Relaxed structures from a DFT study of Mo(CH2CHCHCH2)(CH2CHCHCH) adsorbed on Mo(110)

They can include metastable forms and reference structures, such as a clean host or a free molecule. Learned potentials proposed many of the starting structures, and made any amorphous part.

A slab (C8H11Mo65), relaxed in rev-vdW-DF2 with the first 32 atoms held:
84
Lattice="10.9074 0 0 -3.6358 10.2836 0 0 0 25" pbc="T T F"
Mo 0 0 6
Mo 2.727 0 6
Mo 5.454 0 6
Mo 8.181 0 6
Mo -0.909 2.571 6
Mo 1.818 2.571 6
Mo 4.545 2.571 6
Mo 7.272 2.571 6
Mo -1.818 5.142 6
Mo 0.909 5.142 6
Mo 3.636 5.142 6
Mo 6.363 5.142 6
Mo -2.727 7.713 6
Mo 0 7.713 6
Mo 2.727 7.713 6
Mo 5.454 7.713 6
Mo 0.909 1.285 8.226
Mo 3.636 1.285 8.226
Mo 6.363 1.285 8.226
Mo 9.089 1.285 8.226
Mo 0 3.856 8.226
Mo 2.727 3.856 8.226
Mo 5.454 3.856 8.226
Mo 8.181 3.856 8.226
Mo -0.909 6.427 8.226
Mo 1.818 6.427 8.226
Mo 4.545 6.427 8.226
Mo 7.272 6.427 8.226
Mo -1.818 8.998 8.226
Mo 0.909 8.998 8.226
Mo 3.636 8.998 8.226
Mo 6.363 8.998 8.226
Mo 1.82 2.56 10.449
Mo -2.694 7.733 10.441
Mo 0.006 7.73 10.43
Mo 2.726 0 10.469
Mo 10.9 0.001 10.464
Mo 4.527 2.55 10.452
Mo 7.26 2.557 10.456
Mo 9.998 2.569 10.457
Mo 3.634 5.132 10.483
Mo 6.349 5.14 10.451
Mo -1.82 5.156 10.491
Mo 0.915 5.153 10.47
Mo 2.737 7.703 10.473
Mo 5.465 7.715 10.454
Mo 1.819 10.282 10.47
Mo 4.54 10.272 10.457
Mo 0.965 1.243 12.602
Mo 3.651 1.307 12.614
Mo 6.343 1.277 12.607
Mo 9.111 1.277 12.626
Mo 0.044 3.769 12.585
Mo 1.745 6.481 12.615
Mo 7.23 6.521 12.608
Mo -1.812 8.992 12.594
Mo 0.909 8.977 12.602
Mo 3.646 9 12.6
Mo 6.307 9.064 12.613
Mo 5.516 3.82 12.681
Mo 8.209 3.834 12.694
Mo 2.777 3.854 12.655
Mo -0.926 6.367 12.74
Mo 4.523 6.371 12.765
C 9.493 3.141 14.423
C 2.954 5.6 14.358
C 8.428 6.731 14.418
H -0.311 3.36 14.607
Mo 6.587 5.149 14.606
H 2.721 4.526 14.666
H 2.041 6.208 14.675
C 8.668 4.304 14.834
H 9.276 2.181 14.937
C -1.601 5.654 14.857
H -2.448 7.667 15.003
C 4.148 6.073 15.097
H 4.134 7.128 15.402
H 8.008 4.073 15.739
H -0.878 5.853 15.667
C 4.832 5.165 15.987
H 4.439 4.145 16.075
C 5.95 5.562 16.761
H 6.142 6.626 16.935
H 6.332 4.885 17.527

A slab (C8H11Mo65), relaxed in rev-vdW-DF2 with the first 32 atoms held:
84
Lattice="10.9074 0 0 -3.6358 10.2836 0 0 0 25" pbc="T T F"
Mo 0 0 6
Mo 2.727 0 6
Mo 5.454 0 6
Mo 8.181 0 6
Mo -0.909 2.571 6
Mo 1.818 2.571 6
Mo 4.545 2.571 6
Mo 7.272 2.571 6
Mo -1.818 5.142 6
Mo 0.909 5.142 6
Mo 3.636 5.142 6
Mo 6.363 5.142 6
Mo -2.727 7.713 6
Mo 0 7.713 6
Mo 2.727 7.713 6
Mo 5.454 7.713 6
Mo 0.909 1.285 8.226
Mo 3.636 1.285 8.226
Mo 6.363 1.285 8.226
Mo 9.089 1.285 8.226
Mo 0 3.856 8.226
Mo 2.727 3.856 8.226
Mo 5.454 3.856 8.226
Mo 8.181 3.856 8.226
Mo -0.909 6.427 8.226
Mo 1.818 6.427 8.226
Mo 4.545 6.427 8.226
Mo 7.272 6.427 8.226
Mo -1.818 8.998 8.226
Mo 0.909 8.998 8.226
Mo 3.636 8.998 8.226
Mo 6.363 8.998 8.226
Mo 4.571 2.576 10.438
Mo 3.644 5.139 10.442
Mo 0.907 5.152 10.445
Mo -0.033 7.692 10.449
Mo 8.159 7.692 10.437
Mo 5.453 0.025 10.472
Mo 8.165 0.008 10.474
Mo -0.907 2.568 10.46
Mo 1.821 2.567 10.476
Mo 7.293 2.577 10.453
Mo -1.818 5.138 10.472
Mo 6.364 5.142 10.466
Mo 2.715 7.732 10.484
Mo 5.453 7.724 10.469
Mo -3.636 10.282 10.476
Mo -0.898 10.278 10.471
Mo 9.097 1.32 12.639
Mo -0.016 3.829 12.615
Mo 2.753 3.885 12.589
Mo 5.453 3.888 12.588
Mo 8.123 3.881 12.589
Mo -0.941 6.427 12.624
Mo 1.883 6.372 12.597
Mo 4.54 6.456 12.607
Mo 7.284 6.457 12.61
Mo 3.634 8.985 12.646
Mo 6.353 8.997 12.604
Mo 0.934 1.318 12.711
Mo 6.316 1.301 12.682
Mo 3.659 1.365 12.664
Mo 0.839 8.907 12.708
Mo -1.849 9.018 12.674
C 5.014 0.771 14.43
C -0.26 2.18 14.416
C 0.868 7.324 14.449
C 2.024 9.679 14.477
Mo -0.836 10.235 14.626
H 9.632 1.776 14.72
H -0.291 3.289 14.665
H 1.798 6.722 14.71
C 0.931 8.742 14.849
H -0.023 6.818 14.886
H 3.045 9.524 14.909
C 0.837 1.525 15.166
H 5.16 1.46 15.283
H 7.149 9.885 15.34
H 1.557 2.208 15.634
C 0.709 0.213 15.71
H 0.321 9.02 15.774
C -1.98 9.913 16.571
H -2.146 8.897 16.933
H 2.263 0.272 17.222

A slab (C8H11Mo65), relaxed in rev-vdW-DF2 with the first 32 atoms held:
84
Lattice="10.9074 0 0 -3.6358 10.2836 0 0 0 25" pbc="T T F"
Mo 0 0 6
Mo 2.727 0 6
Mo 5.454 0 6
Mo 8.181 0 6
Mo -0.909 2.571 6
Mo 1.818 2.571 6
Mo 4.545 2.571 6
Mo 7.272 2.571 6
Mo -1.818 5.142 6
Mo 0.909 5.142 6
Mo 3.636 5.142 6
Mo 6.363 5.142 6
Mo -2.727 7.713 6
Mo 0 7.713 6
Mo 2.727 7.713 6
Mo 5.454 7.713 6
Mo 0.909 1.285 8.226
Mo 3.636 1.285 8.226
Mo 6.363 1.285 8.226
Mo 9.089 1.285 8.226
Mo 0 3.856 8.226
Mo 2.727 3.856 8.226
Mo 5.454 3.856 8.226
Mo 8.181 3.856 8.226
Mo -0.909 6.427 8.226
Mo 1.818 6.427 8.226
Mo 4.545 6.427 8.226
Mo 7.272 6.427 8.226
Mo -1.818 8.998 8.226
Mo 0.909 8.998 8.226
Mo 3.636 8.998 8.226
Mo 6.363 8.998 8.226
Mo 0.015 0.014 10.415
Mo 2.729 0.006 10.445
Mo 4.508 2.555 10.445
Mo 3.65 5.107 10.425
Mo 6.358 5.139 10.448
Mo -0.908 2.573 10.469
Mo 1.805 2.559 10.456
Mo 7.25 2.576 10.462
Mo 0.915 5.133 10.47
Mo -1.828 5.171 10.471
Mo 0.003 7.714 10.466
Mo 2.748 7.682 10.485
Mo 5.464 7.692 10.479
Mo -2.722 7.761 10.453
Mo 1.818 10.269 10.463
Mo 4.559 10.268 10.475
Mo 3.729 1.236 12.594
Mo 6.447 1.242 12.618
Mo 0.915 1.293 12.617
Mo 9.09 1.292 12.611
Mo -0.06 3.895 12.629
Mo -0.859 6.418 12.642
Mo 1.815 6.46 12.615
Mo -1.829 9.022 12.619
Mo 0.928 8.985 12.614
Mo 5.391 3.814 12.676
Mo 8.195 3.825 12.704
Mo 2.668 3.855 12.68
Mo 4.591 6.437 12.724
Mo 7.358 6.46 12.699
Mo 3.589 9.021 12.688
Mo 6.317 9.047 12.655
C 4.991 7.992 14.178
C 1.26 2.932 14.367
C -2.193 7.493 14.379
C 3.763 2.801 14.483
Mo 6.603 4.902 14.471
H 3.667 1.66 14.601
H 1.15 1.815 14.628
H -1.963 8.593 14.628
H 4.186 8.642 14.671
H 0.39 3.461 14.833
C 2.538 3.499 14.823
C 7.317 7.142 14.842
C 6.297 8.243 14.775
H -1.408 6.901 14.908
C 5.068 3.313 15.023
H 5.68 2.506 15.459
H 2.552 4.326 15.539
H 6.379 9.048 15.524
H 4.846 4.072 15.816
H 7.354 6.605 15.828

A slab (C8H11Mo65), relaxed in rev-vdW-DF2 with the first 32 atoms held:
84
Lattice="10.9074 0 0 -3.6358 10.2836 0 0 0 25" pbc="T T F"
Mo 0 0 6
Mo 2.727 0 6
Mo 5.454 0 6
Mo 8.181 0 6
Mo -0.909 2.571 6
Mo 1.818 2.571 6
Mo 4.545 2.571 6
Mo 7.272 2.571 6
Mo -1.818 5.142 6
Mo 0.909 5.142 6
Mo 3.636 5.142 6
Mo 6.363 5.142 6
Mo -2.727 7.713 6
Mo 0 7.713 6
Mo 2.727 7.713 6
Mo 5.454 7.713 6
Mo 0.909 1.285 8.226
Mo 3.636 1.285 8.226
Mo 6.363 1.285 8.226
Mo 9.089 1.285 8.226
Mo 0 3.856 8.226
Mo 2.727 3.856 8.226
Mo 5.454 3.856 8.226
Mo 8.181 3.856 8.226
Mo -0.909 6.427 8.226
Mo 1.818 6.427 8.226
Mo 4.545 6.427 8.226
Mo 7.272 6.427 8.226
Mo -1.818 8.998 8.226
Mo 0.909 8.998 8.226
Mo 3.636 8.998 8.226
Mo 6.363 8.998 8.226
Mo 0.017 0.018 10.431
Mo 7.272 2.57 10.442
Mo 0.89 5.147 10.448
Mo 3.597 5.125 10.424
Mo 8.189 0.01 10.48
Mo 1.816 2.575 10.463
Mo 4.557 2.563 10.459
Mo 9.983 2.577 10.475
Mo -1.815 5.148 10.461
Mo 6.35 5.142 10.471
Mo -2.717 7.711 10.469
Mo 0.004 7.694 10.461
Mo 2.725 7.707 10.488
Mo 5.464 7.723 10.453
Mo -0.9 10.268 10.466
Mo 1.831 10.274 10.465
Mo 0.945 1.236 12.597
Mo 3.589 1.301 12.601
Mo 6.333 1.27 12.634
Mo 9.138 1.315 12.615
Mo 0.032 3.815 12.615
Mo 2.709 3.824 12.575
Mo 5.43 3.785 12.594
Mo 4.486 6.359 12.629
Mo -1.799 9.017 12.608
Mo 0.95 9.02 12.633
Mo 6.396 9.024 12.63
Mo 8.139 3.876 12.701
Mo -0.916 6.434 12.655
Mo 1.845 6.447 12.731
Mo 7.29 6.448 12.666
Mo 3.73 9.044 12.695
C 2.444 9.755 14.359
C 9.444 3.299 14.492
C 8.412 5.604 14.534
C 3.128 6.529 14.585
Mo 5.345 7.438 14.553
H 6.081 0.545 14.715
H -0.432 3.743 14.685
H -1.459 6.046 14.72
H 1.422 9.346 14.66
C 8.339 4.175 14.86
H 9.41 2.293 14.956
C 7.303 6.497 15.046
H 3.102 5.568 15.127
C 3.531 8.983 15.079
H 7.561 3.827 15.544
C 3.369 7.611 15.513
H 7.718 7.355 15.606
H 6.62 5.9 15.711
H 4.081 9.629 15.779
H 3.421 7.384 16.588
